Relaxed structures from a DFT study of gaseous SnF4(AsH3); name: (arsine)tetrafluorotin

They can include metastable forms and fragments. An ion may have rearranged or come apart. Learned potentials proposed many of the starting structures.

The neutral form of SnF4(AsH3) (1 As, 4 F, 3 H and 1 Sn atoms, singlet), relaxed in ωB97X-D3(BJ):
9
pbc="F F F"
Sn -0.678 -0.181 -1.135
F -1.657 -0.439 -2.735
F 0.682 -1.495 -1.402
F -2.059 -0.58 0.124
F -0.196 1.652 -1.374
As 0.715 0.191 1.186
H 0.216 1.244 2.126
H 0.818 -0.973 2.122
H 2.157 0.583 1.089

The cation of SnF4(AsH3) (1 As, 4 F, 3 H and 1 Sn atoms, charge +1, doublet), relaxed in ωB97X-D3(BJ):
9
pbc="F F F"
Sn -1.591 0.225 -1.429
F -0.848 -0.301 -3.056
F -0.179 -0.088 -0.137
F -3.005 -0.837 -0.842
F -1.905 2.059 -1.289
As 1.649 -0.021 1.553
H 2.538 0.637 2.566
H 0.868 -1.112 2.199
H 2.473 -0.561 0.436

The anion of SnF4(AsH3) (1 As, 4 F, 3 H and 1 Sn atoms, charge -1, doublet), relaxed in ωB97X-D3(BJ):
9
pbc="F F F"
Sn -1.444 0.14 -1.245
F -1.117 0.364 -3.155
F 0.096 -1.145 -0.934
F -3.243 1.042 -1.232
F -0.467 1.677 -0.539
As 0.942 -0.624 1.86
H 1.917 -0.276 2.99
H 1.879 -1.664 1.285
H 1.436 0.486 0.971

The neutral form of SnF3(AsH3) (1 As, 3 F, 3 H and 1 Sn atoms, doublet), relaxed in ωB97X-D3(BJ):
8
pbc="F F F"
Sn -1.229 0.887 -0.556
F -2.521 2.256 -0.978
F -1.214 0.958 1.374
F 0.427 1.761 -1.026
As 0.727 -1.16 0.112
H 1.748 -0.521 1.004
H 1.652 -1.813 -0.877
H 0.41 -2.369 0.948

The cation of SnF3(AsH3) (1 As, 3 F, 3 H and 1 Sn atoms, charge +1, singlet), relaxed in ωB97X-D3(BJ):
8
pbc="F F F"
Sn -0.229 1.291 -0.199
F -1.645 1.339 -1.418
F -0.665 1.957 1.492
F 1.368 1.974 -0.888
As 0.222 -1.238 0.191
H 1.514 -1.469 0.895
H 0.28 -1.994 -1.092
H -0.847 -1.862 1.02

The anion of SnF3(AsH3) (1 As, 3 F, 3 H and 1 Sn atoms, charge -1, singlet), relaxed in ωB97X-D3(BJ):
8
pbc="F F F"
Sn -1.734 1.408 -0.951
F -0.046 2.249 -0.286
F -2.125 0.454 0.762
F -0.78 -0.164 -1.755
As 1.226 -1.377 0.082
H -0.073 -1.177 0.821
H 1.49 0.101 -0.048
H 2.042 -1.493 1.375
